Relaxed surfaces of InBiO3 (Pnma)

Miller indices refer to the conventional cell with roughly a = 7.6 Å, b = 3.4 Å, c = 11.8 Å. A slab's termination, or an adsorbate's site, needn't be the most stable one. Unless it was free, the lattice is the bulk crystal's, which may come from another functional.

A (001) slab (4 Bi, 4 In and 12 O atoms), relaxed in r2SCAN:
20
Lattice="3.3694 0 0 0 7.9322 0 0 0 24.321" pbc="T T F"
O 2.527 5.215 7.231
Bi 0.842 3.955 7.766
O 0.842 7.885 8.306
In 2.527 6.709 8.815
O 2.527 2.714 9.365
O 0.842 5.229 9.449
In 0.842 1.291 9.902
O 2.527 0.086 10.655
Bi 2.527 3.973 11.345
O 0.842 2.608 11.635
O 0.842 6.574 12.686
Bi 2.527 0.007 12.976
O 2.527 4.052 13.666
In 0.842 5.257 14.419
O 0.842 1.263 14.872
O 2.527 6.68 14.956
In 2.527 2.742 15.506
O 0.842 3.918 16.015
Bi 0.842 7.921 16.555
O 2.527 1.249 17.09

A (102) slab (12 Bi, 12 In and 36 O atoms), relaxed in r2SCAN:
60
Lattice="3.3694 0 0 0 19.232 0 0 0 26.543" pbc="T T F"
O 0.842 16.745 7.341
Bi 0.842 10.348 7.461
O 2.527 5.771 7.647
O 2.527 11.745 7.764
O 2.527 0.483 7.923
In 0.842 6.934 7.868
O 2.527 8.536 7.983
Bi 0.842 14.756 8.11
In 2.527 17.681 8.31
O 0.842 3.195 8.421
In 0.842 1.094 9.028
O 2.527 15.531 9.17
Bi 2.527 4.042 9.428
O 0.842 10.432 9.569
O 0.842 18.231 9.734
In 2.527 11.916 9.946
O 0.842 7.207 10
O 0.842 13.278 9.982
O 2.527 2.012 10.382
Bi 2.527 8.439 10.589
O 0.842 4.177 11.675
Bi 0.842 17.097 11.69
O 2.527 12.086 12.048
In 0.842 13.579 12.147
O 2.527 18.398 12.214
O 2.527 7.121 12.404
Bi 0.842 2.025 12.495
O 2.527 14.897 12.492
In 2.527 5.005 12.754
O 0.842 9.689 12.943
O 2.527 3 13.6
In 0.842 7.684 13.789
Bi 2.527 10.664 14.048
O 0.842 5.568 14.139
O 0.842 17.024 14.051
O 0.842 13.523 14.329
In 2.527 18.342 14.396
O 0.842 0.603 14.495
O 2.527 8.511 14.868
Bi 2.527 14.823 14.853
Bi 0.842 4.25 15.954
O 0.842 10.676 16.161
O 2.527 5.482 16.543
In 0.842 0.773 16.597
O 2.527 18.643 16.561
O 2.527 13.69 16.809
O 2.527 2.257 16.974
Bi 0.842 8.646 17.115
O 0.842 16.39 17.373
In 2.527 11.595 17.515
O 2.527 9.494 18.122
In 0.842 14.24 18.233
Bi 2.527 17.165 18.433
O 0.842 4.153 18.56
O 0.842 12.205 18.62
In 2.527 5.755 18.675
O 0.842 0.944 18.779
O 0.842 6.917 18.896
Bi 2.527 2.341 19.082
O 2.527 15.176 19.202
